Relaxed structures: Im-3m W(100) on P-6m2 WN(10-10)

4 cells of W(100) on 5 of WN(10-10), with [010] along [2-423]; the film is strained by +2.2% and +0.7% in the plane and −0.9% along its normal. The learned potential PET-MAD placed the film on the substrate, for up to three pairs of terminations. DFT then relaxed up to 6 Å on each side of the interface, with the rest of the substrate held and the rest of the film rigid, and the same atoms of each slab alone.

The interface (N25W57), relaxed in r2SCAN+rVV10:
82
Lattice="-5.6898 2.8878 0 -2.8449 -5.7755 0 0 0 38.4" pbc="T T F"
W -5.689 -2.89 7.648
W -2.845 -2.89 7.648
W -5.689 -0.002 7.648
W -2.845 -0.002 7.648
W -5.689 2.885 7.648
N -4.266 -4.334 8.359
N -7.111 -1.446 8.359
N -4.267 -1.446 8.359
N -1.422 -1.446 8.359
N -4.266 1.442 8.359
W -7.114 -2.889 10.014
W -4.269 -2.889 10.014
W -1.424 -2.889 10.014
W -4.269 -0.001 10.014
W -1.424 -0.001 10.014
N -5.69 -4.33 10.858
N -2.845 -4.33 10.858
N -5.69 -1.442 10.858
N -2.845 -1.442 10.858
N -5.69 1.445 10.858
W -5.69 -2.888 12.492
W -2.845 -2.888 12.492
W -5.69 0 12.492
W -2.845 0 12.492
W 0 0 12.492
N -4.267 -4.332 13.313
N -7.112 -1.444 13.313
N -4.267 -1.444 13.313
N -1.422 -1.444 13.313
N -4.267 1.444 13.313
W -7.112 -2.887 14.96
W -4.265 -2.872 14.959
W -1.446 -2.889 14.968
W -4.243 0.002 14.968
W -1.425 -0.015 14.96
N -5.664 -4.327 15.739
N -2.87 -4.334 15.74
N -5.699 -1.394 15.743
N -5.68 1.394 15.744
N -2.845 -1.444 15.763
W -5.684 -2.869 17.338
W -5.695 2.869 17.337
W -2.825 -2.91 17.432
W -2.863 0.022 17.431
W -5.689 0 17.45
N -1.422 -1.465 18.137
N -4.266 -1.423 18.136
N -7.208 -1.521 18.161
N -4.171 1.52 18.159
N -4.267 -4.333 18.273
W -2.782 -4.851 19.938
W -5.745 -3.828 19.936
W -1.381 -2.124 20.061
W -4.302 -0.777 20.063
W -3.544 -2.877 21.526
W -6.373 -1.466 21.525
W -2.138 -0.026 21.527
W -4.999 1.45 21.525
W -2.841 -5.063 23.096
W -5.686 -3.616 23.096
W -1.421 -2.176 23.127
W -4.26 -0.727 23.127
W -3.553 -2.9 24.646
W -6.397 -1.456 24.644
W -2.129 -0.003 24.646
W -4.975 1.44 24.644
W -2.841 -5.061 26.228
W -5.686 -3.617 26.228
W -1.419 -2.174 26.228
W -4.263 -0.73 26.228
W -3.551 -2.894 27.75
W -6.396 -1.451 27.75
W -2.129 -0.007 27.75
W -4.974 1.437 27.75
W -2.838 -5.059 29.394
W -5.683 -3.615 29.394
W -1.416 -2.171 29.394
W -4.261 -0.728 29.394
W -3.544 -2.894 30.752
W -6.389 -1.451 30.752
W -2.122 -0.007 30.752
W -4.966 1.437 30.752

The strained slab of Im-3m W(100) alone (W32), relaxed in r2SCAN+rVV10:
32
Lattice="-5.6898 2.8878 0 -2.8449 -5.7755 0 0 0 24" pbc="T T F"
W -2.919 -4.787 6.663
W -5.596 -3.895 6.664
W -1.33 -2.45 6.66
W -4.34 -0.456 6.662
W -3.559 -2.855 8.111
W -6.379 -1.492 8.111
W -2.11 -0.051 8.111
W -4.984 1.475 8.111
W -2.838 -5.051 9.689
W -5.677 -3.63 9.689
W -1.41 -2.186 9.69
W -4.261 -0.719 9.689
W -3.546 -2.9 11.236
W -6.393 -1.45 11.236
W -2.126 -0.005 11.236
W -4.968 1.432 11.236
W -2.836 -5.062 12.818
W -5.681 -3.618 12.818
W -1.413 -2.174 12.818
W -4.258 -0.731 12.818
W -3.546 -2.895 14.339
W -6.391 -1.451 14.339
W -2.124 -0.008 14.339
W -4.969 1.436 14.339
W -2.833 -5.06 15.984
W -5.678 -3.616 15.984
W -1.411 -2.172 15.984
W -4.255 -0.729 15.984
W -3.539 -2.895 17.342
W -6.384 -1.452 17.342
W -2.116 -0.008 17.342
W -4.961 1.436 17.342
